Relaxed structures from a DFT study of these cases:
- bis(ethylcyclopentadienyl)ruthenium adsorbed on a full inhibitor layer of butylphosphonic acid (bound by BuPO3H2 → PC4H10O3* + ½ H2; 5.6 per nm²) on bare TiN(100)
- the reaction [C4H9O3P]H* + Ru(EtCp)2 → [C4H9O3P]Ru(EtCp)* + EtCpH (Ru(EtCp)2 = bis(ethylcyclopentadienyl)ruthenium) at a full inhibitor layer of butylphosphonic acid (bound by BuPO3H2 → PC4H10O3* + ½ H2; 5.6 per nm²) on bare TiN(100)
- the reaction Ru(EtCp)2 → C14H17Ru* + H* (by C-H scission, on the surface's metal atoms; Ru(EtCp)2 = bis(ethylcyclopentadienyl)ruthenium) at a full inhibitor layer of butylphosphonic acid (bound by BuPO3H2 → PC4H10O3* + ½ H2; 5.6 per nm²) on bare TiN(100)
- bis(ethylcyclopentadienyl)ruthenium adsorbed on a full inhibitor layer of butylphosphonic acid (bound by BuPO3H2 → PC4H10O3* + ½ H2; 5.6 per nm²), less one molecule per cell, on bare TiN(100)
- the reaction [C4H9O3P]H* + Ru(EtCp)2 → [C4H9O3P]Ru(EtCp)* + EtCpH (Ru(EtCp)2 = bis(ethylcyclopentadienyl)ruthenium) at a full inhibitor layer of butylphosphonic acid (bound by BuPO3H2 → PC4H10O3* + ½ H2; 5.6 per nm²), less one molecule per cell, on bare TiN(100)

They can include metastable forms and reference structures, such as a clean host or a free molecule. Learned potentials proposed many of the starting structures, and made any amorphous part.

A slab (C50H108N80O27P9RuTi80), relaxed in r2SCAN+rVV10 with the first 80 atoms held:
355
Lattice="13.3585 0 0 0 13.3585 0 0 0 35" pbc="T T F"
N 0 0 6
N 6.679 0 6
Ti 4.676 0.668 6
Ti 11.355 0.668 6
N 2.672 1.336 6
N 9.351 1.336 6
Ti 0.668 2.004 6
Ti 7.347 2.004 6
N 5.343 2.672 6
N 12.023 2.672 6
Ti 3.34 3.34 6
Ti 10.019 3.34 6
N 1.336 4.008 6
N 8.015 4.008 6
Ti 6.011 4.676 6
Ti 12.691 4.676 6
N 4.008 5.343 6
N 10.687 5.343 6
Ti 2.004 6.011 6
Ti 8.683 6.011 6
N 0 6.679 6
N 6.679 6.679 6
Ti 4.676 7.347 6
Ti 11.355 7.347 6
N 2.672 8.015 6
N 9.351 8.015 6
Ti 0.668 8.683 6
Ti 7.347 8.683 6
N 5.343 9.351 6
N 12.023 9.351 6
Ti 3.34 10.019 6
Ti 10.019 10.019 6
N 1.336 10.687 6
N 8.015 10.687 6
Ti 6.011 11.355 6
Ti 12.691 11.355 6
N 4.008 12.023 6
N 10.687 12.023 6
Ti 2.004 12.691 6
Ti 8.683 12.691 6
Ti 0 0 8.112
Ti 6.679 0 8.112
N 4.676 0.668 8.112
N 11.355 0.668 8.112
Ti 2.672 1.336 8.112
Ti 9.351 1.336 8.112
N 0.668 2.004 8.112
N 7.347 2.004 8.112
Ti 5.343 2.672 8.112
Ti 12.023 2.672 8.112
N 3.34 3.34 8.112
N 10.019 3.34 8.112
Ti 1.336 4.008 8.112
Ti 8.015 4.008 8.112
N 6.011 4.676 8.112
N 12.691 4.676 8.112
Ti 4.008 5.343 8.112
Ti 10.687 5.343 8.112
N 2.004 6.011 8.112
N 8.683 6.011 8.112
Ti 0 6.679 8.112
Ti 6.679 6.679 8.112
N 4.676 7.347 8.112
N 11.355 7.347 8.112
Ti 2.672 8.015 8.112
Ti 9.351 8.015 8.112
N 0.668 8.683 8.112
N 7.347 8.683 8.112
Ti 5.343 9.351 8.112
Ti 12.023 9.351 8.112
N 3.34 10.019 8.112
N 10.019 10.019 8.112
Ti 1.336 10.687 8.112
Ti 8.015 10.687 8.112
N 6.011 11.355 8.112
N 12.691 11.355 8.112
Ti 4.008 12.023 8.112
Ti 10.687 12.023 8.112
N 2.004 12.691 8.112
N 8.683 12.691 8.112
Ti 4.676 0.674 10.235
Ti 11.354 0.662 10.226
Ti 0.666 2.008 10.232
Ti 7.352 2.006 10.226
Ti 3.337 3.335 10.226
Ti 10.019 3.34 10.224
Ti 6 4.658 10.223
Ti 12.685 4.672 10.226
N 4.001 5.342 10.25
N 10.689 5.344 10.247
Ti 1.995 6.015 10.237
Ti 8.693 5.985 10.212
N 6.679 6.679 10.232
Ti 4.657 7.35 10.216
Ti 11.376 7.346 10.221
N 9.352 8.015 10.234
Ti 0.679 8.683 10.226
Ti 7.335 8.712 10.216
Ti 3.349 10.023 10.237
Ti 10.027 10.038 10.214
Ti 6.015 11.353 10.224
Ti 12.694 11.36 10.229
Ti 2.007 12.689 10.226
Ti 8.678 12.686 10.23
N 0.003 0.002 10.259
N 6.679 0.001 10.259
N 2.671 1.335 10.26
N 9.351 1.334 10.261
N 5.343 2.668 10.257
N 12.021 2.669 10.26
N 1.334 4.01 10.259
N 8.013 4.004 10.25
N 0.003 6.679 10.26
N 2.671 8.018 10.26
N 5.341 9.351 10.253
N 12.028 9.353 10.25
N 1.341 10.687 10.259
N 8.018 10.69 10.261
N 4.012 12.026 10.263
N 10.688 12.027 10.257
Ti 6.683 6.679 12.21
Ti 9.346 8.012 12.21
N 4.669 0.687 12.312
N 11.36 0.65 12.288
N 0.656 2.022 12.309
N 7.353 1.992 12.292
N 3.342 3.329 12.296
N 10.007 3.354 12.296
N 6.002 4.7 12.306
N 12.689 4.662 12.289
Ti 3.997 5.342 12.34
Ti 10.667 5.345 12.349
N 1.994 6.03 12.326
N 8.674 6.027 12.331
N 4.69 7.326 12.286
N 11.333 7.368 12.299
N 0.676 8.668 12.29
N 7.361 8.667 12.339
Ti 12.029 9.36 12.341
N 3.346 10.033 12.324
N 10.027 9.992 12.281
N 6.024 11.335 12.286
N 12.688 11.371 12.304
N 2.014 12.676 12.291
N 8.677 12.703 12.305
Ti -0.001 0.001 12.364
Ti 6.69 0 12.379
Ti 2.677 1.341 12.383
Ti 9.346 1.342 12.371
Ti 5.349 2.681 12.363
Ti 12.023 2.672 12.387
Ti 1.326 4.016 12.359
Ti 8.019 4.022 12.372
Ti 13.352 6.685 12.385
Ti 2.684 8.019 12.367
Ti 5.368 9.342 12.375
Ti 1.35 10.687 12.377
Ti 8.012 10.667 12.406
Ti 4.012 12.025 12.369
Ti 10.688 12.019 12.386
O 2.48 1.226 14.365
O 9.536 1.42 14.448
O 11.825 2.536 14.363
O 7.866 3.933 14.357
O 3.806 5.212 14.414
O 10.803 5.402 14.403
O 13.072 6.604 14.37
O 5.266 9.171 14.371
O 12.241 9.474 14.426
O 1.181 10.563 14.363
O 8.23 10.717 14.409
O 10.513 11.868 14.356
O 6.519 13.242 14.356
O 0.196 0.093 14.454
O 5.561 2.82 14.457
O 1.492 4.135 14.457
O 2.944 8.103 14.474
O 4.226 12.131 14.46
H 11.515 8.384 15.133
P 1.299 0.83 15.234
P 10.643 2.143 15.236
P 6.641 3.633 15.198
H 5.144 5.15 15.161
P 11.82 6.265 15.162
P 4.066 8.832 15.236
P 13.353 10.177 15.226
P 9.314 11.443 15.2
P 5.335 12.871 15.233
H 8.887 0.176 15.306
H 4.955 1.622 15.296
H 0.827 2.916 15.309
H 10.153 4.221 15.312
P 2.567 4.871 15.257
H 2.265 6.991 15.289
H 3.641 10.935 15.294
H 12.925 12.263 15.32
O 11.083 7.585 15.591
O 6.003 4.994 15.669
O 4.786 0.828 15.888
O 0.728 2.127 15.913
O 10.091 3.437 15.928
O 2.027 6.201 15.876
O 3.503 10.136 15.893
O 12.794 11.467 15.918
O 8.763 12.741 15.898
H 0.645 8.147 16.229
H 10.052 9.443 16.184
H 11.292 0.138 16.298
H 4.821 6.863 16.313
H 6.043 10.895 16.302
H 1.99 12.202 16.303
H 7.413 1.769 16.357
H 3.203 2.894 16.387
H 12.498 4.406 16.423
C 11.159 1.166 16.644
C 4.652 7.888 16.643
C 0.513 9.164 16.607
C 9.829 10.435 16.578
C 5.869 11.918 16.65
C 1.841 13.229 16.645
C 7.16 2.783 16.684
C 3.062 3.933 16.699
C 12.298 5.452 16.68
H 5.647 8.301 16.847
H 2.83 0.274 16.877
H 12.148 1.552 16.9
H 1.509 9.541 16.856
H 10.771 10.868 16.924
H 6.85 12.335 16.886
H 8.104 3.252 16.972
H 4.049 4.321 16.969
H 13.258 5.895 16.959
H 7.91 9.857 17.391
H 10.313 5.207 17.516
H 9.237 0.893 17.612
H 5.228 2.35 17.575
H 1.128 3.687 17.646
H 12.003 8.749 17.619
H 2.795 7.554 17.697
C 8.844 10.312 17.738
H 3.991 11.549 17.669
H 13.314 12.898 17.664
C 11.301 5.549 17.833
C 10.246 1.216 17.871
C 6.201 2.743 17.872
C 2.132 4.027 17.91
C 3.803 7.914 17.911
C 12.981 9.176 17.85
C 4.976 11.96 17.89
C 0.955 13.269 17.892
H 11.189 6.597 18.129
H 8.589 11.308 18.116
H 0.842 0.947 18.229
H 10.168 2.248 18.228
H 6.037 3.761 18.242
H 2.042 5.074 18.222
H 12.808 10.21 18.169
H 4.829 13.001 18.196
H 3.704 8.946 18.267
H 9.707 8.489 18.468
H 6.976 0.872 18.567
H 4.524 6.023 18.626
H 1.726 11.411 18.642
H 10.918 12.668 18.599
H 2.843 2.168 18.717
H 11.975 3.701 18.689
H 0.479 7.375 18.659
H 5.81 10.155 18.698
C 9.437 9.474 18.865
C 10.779 0.327 18.988
C 6.766 1.865 18.985
C 11.758 4.722 19.028
C 4.422 7.049 19.003
C 0.262 8.397 18.996
C 5.599 11.175 19.039
C 1.553 12.429 19.015
C 2.651 3.189 19.072
H 5.444 7.396 19.2
H 1.234 8.846 19.235
H 10.374 9.937 19.194
H 11.775 0.675 19.281
H 7.736 2.265 19.3
H 6.571 11.613 19.289
H 2.54 12.825 19.274
H 3.621 3.581 19.4
H 12.706 5.123 19.406
H 9.785 4.244 19.775
H 7.567 8.834 19.753
H 4.888 1.275 19.897
H 0.721 2.727 19.945
H 8.882 13.253 19.949
H 11.794 7.873 20.045
H 13.059 11.941 20.033
C 10.718 4.684 20.136
H 6.42 4.97 20.086
H 2.603 6.659 20.117
C 8.505 9.307 20.056
H 3.761 10.656 20.073
C 9.87 0.287 20.208
C 5.843 1.723 20.187
C 1.684 3.147 20.246
C 12.755 8.352 20.247
C 3.613 7.045 20.292
C 4.727 11.121 20.286
C 0.678 12.375 20.258
H 10.476 5.688 20.497
H 8.261 10.272 20.507
H 9.727 1.289 20.623
H 1.491 4.152 20.635
H 12.549 9.36 20.618
H 0.507 0.018 20.663
H 5.629 2.69 20.65
H 3.512 8.057 20.694
H 4.53 12.124 20.674
H 8.954 8.677 20.827
H 6.291 1.085 20.954
H 11.055 4.096 20.993
C 6.966 5.195 20.989
H 13.244 7.795 21.049
H 1.14 11.773 21.044
H 10.286 13.015 20.997
H 2.073 2.54 21.067
H 4.089 6.426 21.055
H 5.208 10.545 21.08
H 6.462 7.343 21.353
H 7.982 3.258 21.477
C 7.792 4.291 21.725
C 6.994 6.456 21.658
H 3.426 4.314 22.166
C 8.333 5.002 22.839
C 7.84 6.346 22.807
H 7.01 9.048 22.918
C 4.055 4.375 23.04
Ru 6.164 4.953 23.004
H 4.915 2.317 23.176
H 9.16 7.89 23.412
C 4.843 3.315 23.581
H 9.01 4.603 23.581
H 3.772 6.488 23.723
C 8.215 7.445 23.75
C 4.239 5.525 23.865
C 7.162 8.538 23.872
H 7.786 2.303 24.143
H 6.204 8.114 24.18
H 6.512 1.153 24.544
H 7.461 9.29 24.603
C 5.527 3.801 24.742
H 8.42 7.009 24.732
C 5.143 5.172 24.912
C 7.187 1.901 24.962
H 7.85 1.392 25.662
C 6.416 3.018 25.656
H 5.48 5.819 25.709
H 7.114 3.709 26.137
H 5.806 2.591 26.462

A slab (C50H108N80O27P9RuTi80), relaxed in r2SCAN+rVV10 with the first 80 atoms held:
355
Lattice="13.3585 0 0 0 13.3585 0 0 0 35" pbc="T T F"
N 0 0 6
N 6.679 0 6
Ti 4.676 0.668 6
Ti 11.355 0.668 6
N 2.672 1.336 6
N 9.351 1.336 6
Ti 0.668 2.004 6
Ti 7.347 2.004 6
N 5.343 2.672 6
N 12.023 2.672 6
Ti 3.34 3.34 6
Ti 10.019 3.34 6
N 1.336 4.008 6
N 8.015 4.008 6
Ti 6.011 4.676 6
Ti 12.691 4.676 6
N 4.008 5.343 6
N 10.687 5.343 6
Ti 2.004 6.011 6
Ti 8.683 6.011 6
N 0 6.679 6
N 6.679 6.679 6
Ti 4.676 7.347 6
Ti 11.355 7.347 6
N 2.672 8.015 6
N 9.351 8.015 6
Ti 0.668 8.683 6
Ti 7.347 8.683 6
N 5.343 9.351 6
N 12.023 9.351 6
Ti 3.34 10.019 6
Ti 10.019 10.019 6
N 1.336 10.687 6
N 8.015 10.687 6
Ti 6.011 11.355 6
Ti 12.691 11.355 6
N 4.008 12.023 6
N 10.687 12.023 6
Ti 2.004 12.691 6
Ti 8.683 12.691 6
Ti 0 0 8.112
Ti 6.679 0 8.112
N 4.676 0.668 8.112
N 11.355 0.668 8.112
Ti 2.672 1.336 8.112
Ti 9.351 1.336 8.112
N 0.668 2.004 8.112
N 7.347 2.004 8.112
Ti 5.343 2.672 8.112
Ti 12.023 2.672 8.112
N 3.34 3.34 8.112
N 10.019 3.34 8.112
Ti 1.336 4.008 8.112
Ti 8.015 4.008 8.112
N 6.011 4.676 8.112
N 12.691 4.676 8.112
Ti 4.008 5.343 8.112
Ti 10.687 5.343 8.112
N 2.004 6.011 8.112
N 8.683 6.011 8.112
Ti 0 6.679 8.112
Ti 6.679 6.679 8.112
N 4.676 7.347 8.112
N 11.355 7.347 8.112
Ti 2.672 8.015 8.112
Ti 9.351 8.015 8.112
N 0.668 8.683 8.112
N 7.347 8.683 8.112
Ti 5.343 9.351 8.112
Ti 12.023 9.351 8.112
N 3.34 10.019 8.112
N 10.019 10.019 8.112
Ti 1.336 10.687 8.112
Ti 8.015 10.687 8.112
N 6.011 11.355 8.112
N 12.691 11.355 8.112
Ti 4.008 12.023 8.112
Ti 10.687 12.023 8.112
N 2.004 12.691 8.112
N 8.683 12.691 8.112
Ti 4.675 0.675 10.236
Ti 11.353 0.66 10.227
Ti 0.667 2.008 10.232
Ti 7.353 2.005 10.226
Ti 3.334 3.335 10.225
Ti 10.018 3.34 10.228
Ti 6 4.657 10.224
Ti 12.687 4.673 10.226
N 10.69 5.343 10.247
Ti 1.995 6.014 10.232
Ti 8.693 5.984 10.212
N 6.679 6.679 10.232
Ti 4.657 7.349 10.216
Ti 11.375 7.345 10.221
N 9.352 8.015 10.234
Ti 0.679 8.683 10.225
Ti 7.335 8.711 10.216
N 12.028 9.353 10.25
Ti 3.35 10.024 10.236
Ti 10.026 10.038 10.214
Ti 6.015 11.353 10.224
Ti 12.694 11.359 10.227
Ti 2.008 12.689 10.226
Ti 8.678 12.686 10.231
N 0.003 0.002 10.257
N 6.679 0.001 10.259
N 2.67 1.335 10.261
N 9.352 1.334 10.26
N 5.342 2.668 10.258
N 12.02 2.668 10.257
N 1.333 4.01 10.261
N 8.012 4.003 10.251
N 4.002 5.342 10.251
N 0.002 6.679 10.258
N 2.671 8.018 10.26
N 5.341 9.351 10.253
N 1.341 10.687 10.258
N 8.018 10.69 10.261
N 4.012 12.026 10.262
N 10.687 12.026 10.257
Ti 6.683 6.678 12.21
Ti 9.347 8.012 12.211
N 4.668 0.687 12.314
N 11.359 0.651 12.294
N 0.654 2.021 12.309
N 7.353 1.991 12.293
N 3.342 3.328 12.292
N 10.011 3.352 12.308
N 6.001 4.699 12.307
N 12.689 4.662 12.289
Ti 3.998 5.342 12.345
Ti 10.667 5.344 12.349
N 1.996 6.036 12.311
N 8.674 6.026 12.333
N 4.69 7.325 12.286
N 11.332 7.367 12.298
N 0.677 8.669 12.289
N 7.36 8.667 12.339
Ti 12.029 9.361 12.34
N 3.345 10.033 12.322
N 10.027 9.992 12.281
N 6.024 11.334 12.285
N 12.688 11.37 12.302
N 2.015 12.676 12.29
N 8.677 12.702 12.307
Ti 6.691 -0.001 12.379
Ti 2.673 1.345 12.388
Ti 9.349 1.343 12.366
Ti 5.35 2.679 12.364
Ti 12.019 2.669 12.359
Ti 1.321 4.015 12.386
Ti 8.02 4.021 12.375
Ti 13.352 6.687 12.382
Ti 2.685 8.02 12.367
Ti 5.368 9.342 12.376
Ti 1.351 10.684 12.376
Ti 8.012 10.666 12.405
Ti 4.01 12.026 12.369
Ti 10.686 12.02 12.386
Ti 13.357 13.352 12.358
O 0.201 0.058 14.438
O 2.461 1.24 14.376
O 11.848 2.52 14.417
O 7.86 3.935 14.36
O 1.485 4.168 14.391
O 3.806 5.209 14.411
O 10.812 5.393 14.408
O 13.07 6.616 14.368
O 5.263 9.169 14.369
O 12.241 9.475 14.425
O 1.181 10.56 14.364
O 8.231 10.708 14.409
O 10.512 11.865 14.361
O 6.519 13.237 14.356
O 9.539 1.428 14.451
O 5.558 2.817 14.454
O 2.941 8.099 14.469
O 4.223 12.129 14.458
H 11.504 8.394 15.121
P 1.277 0.824 15.229
P 6.632 3.638 15.197
P 2.545 4.851 15.229
H 5.122 5.145 15.158
P 11.818 6.275 15.159
P 4.062 8.826 15.233
P 13.356 10.17 15.228
P 9.312 11.436 15.2
P 5.333 12.868 15.231
H 8.866 0.164 15.305
H 4.955 1.621 15.292
P 10.624 2.142 15.263
H 13.267 2.458 15.279
H 10.166 4.231 15.315
H 2.252 6.968 15.296
H 3.636 10.928 15.293
H 12.918 12.25 15.322
O 11.064 7.591 15.569
O 5.988 4.994 15.664
O 4.784 0.826 15.884
O 0.594 2.075 15.89
O 10.085 3.448 15.935
O 2.026 6.179 15.882
O 3.5 10.131 15.893
O 12.797 11.458 15.927
O 8.755 12.732 15.9
H 0.648 8.137 16.224
H 10.037 9.435 16.195
H 11.243 0.131 16.33
H 3.141 2.848 16.327
H 4.818 6.856 16.303
H 6.035 10.891 16.301
H 2.037 12.24 16.311
H 7.405 1.775 16.361
H 12.523 4.442 16.44
C 4.649 7.879 16.636
C 0.515 9.152 16.605
C 9.825 10.431 16.584
C 5.862 11.914 16.649
C 11.107 1.158 16.68
C 7.146 2.789 16.687
C 3.022 3.883 16.658
C 12.297 5.484 16.688
C 1.854 13.263 16.654
H 5.644 8.293 16.842
H 2.832 0.331 16.89
H 4.014 4.249 16.936
H 1.51 9.53 16.856
H 10.772 10.858 16.923
H 6.843 12.329 16.888
H 12.094 1.526 16.97
H 8.085 3.263 16.982
H 13.248 5.942 16.972
H 7.904 9.879 17.411
H 10.3 5.238 17.498
H 9.175 0.878 17.628
H 5.206 2.355 17.56
H 1.091 3.632 17.594
H 12.004 8.733 17.614
H 13.318 12.904 17.645
H 2.794 7.537 17.691
C 8.844 10.326 17.75
H 3.982 11.548 17.666
C 11.287 5.57 17.829
C 12.981 9.162 17.847
C 10.18 1.205 17.896
C 6.177 2.744 17.867
C 2.089 3.979 17.866
C 3.801 7.899 17.905
C 4.968 11.956 17.888
C 0.955 13.275 17.891
H 11.175 6.614 18.137
H 8.601 11.326 18.123
H 0.832 0.946 18.243
H 6.011 3.761 18.24
H 1.993 5.027 18.172
H 12.805 10.196 18.165
H 4.822 12.997 18.196
H 10.097 2.237 18.252
H 3.701 8.929 18.267
H 9.684 8.494 18.489
H 6.936 0.867 18.559
H 4.525 6.005 18.609
H 1.715 11.406 18.622
H 10.843 12.657 18.629
H 2.812 2.132 18.694
H 11.938 3.707 18.668
H 0.48 7.364 18.662
H 5.789 10.145 18.695
C 9.434 9.488 18.88
C 10.713 0.318 19.015
C 6.729 1.859 18.98
C 2.609 3.154 19.038
C 11.725 4.725 19.018
C 4.422 7.029 18.991
C 0.262 8.387 18.995
C 5.588 11.167 19.036
C 1.541 12.419 19.007
H 5.443 7.377 19.191
H 1.234 8.836 19.232
H 10.382 9.938 19.195
H 11.714 0.661 19.299
H 7.699 2.252 19.304
H 6.566 11.597 19.281
H 2.527 12.809 19.281
H 3.573 3.557 19.369
H 12.672 5.113 19.411
H 9.741 4.253 19.737
H 7.563 8.89 19.796
H 4.841 1.281 19.877
H 0.672 2.696 19.898
H 11.793 7.868 20.046
H 13.035 11.927 19.999
H 8.818 13.268 19.991
C 10.674 4.68 20.115
H 6.487 4.919 20.067
H 2.608 6.623 20.106
C 8.512 9.349 20.082
H 3.751 10.665 20.079
C 9.812 0.292 20.241
C 5.797 1.719 20.175
C 1.634 3.115 20.206
C 12.755 8.345 20.247
C 0.654 12.351 20.241
C 3.613 7.017 20.28
C 4.722 11.123 20.287
H 10.436 5.679 20.489
H 8.289 10.323 20.526
H 5.591 2.686 20.642
H 1.44 4.12 20.592
H 12.553 9.354 20.617
H 9.684 1.297 20.654
H 3.503 8.029 20.683
H 4.536 12.128 20.674
H 0.485 13.347 20.659
H 6.236 1.074 20.942
H 8.96 8.72 20.856
H 2.015 2.508 21.03
H 10.996 4.075 20.966
C 7.003 5.136 20.99
H 4.095 6.403 21.043
H 13.243 7.787 21.049
H 1.103 11.733 21.022
H 10.227 13.017 21.028
H 5.202 10.544 21.079
H 6.5 7.285 21.344
H 7.997 3.193 21.498
C 7.802 4.226 21.746
C 7.016 6.393 21.664
H 3.427 4.254 22.05
C 7.826 6.275 22.838
C 4.027 4.31 22.945
C 8.312 4.929 22.879
Ru 6.137 4.886 22.978
H 6.97 8.968 22.96
H 4.881 2.251 23.096
C 4.797 3.246 23.505
H 9.122 7.824 23.48
H 8.965 4.523 23.638
H 3.722 6.419 23.633
C 4.185 5.455 23.782
C 8.176 7.367 23.798
C 7.11 8.45 23.912
H 7.689 2.199 24.143
H 6.152 8.014 24.2
H 6.401 1.06 24.535
C 5.442 3.725 24.691
H 7.391 9.198 24.655
H 8.367 6.924 24.779
C 5.053 5.094 24.856
C 7.074 1.809 24.956
C 6.3 2.936 25.628
H 7.724 1.302 25.671
H 5.362 5.736 25.668
H 6.994 3.621 26.123
H 5.667 2.518 26.421
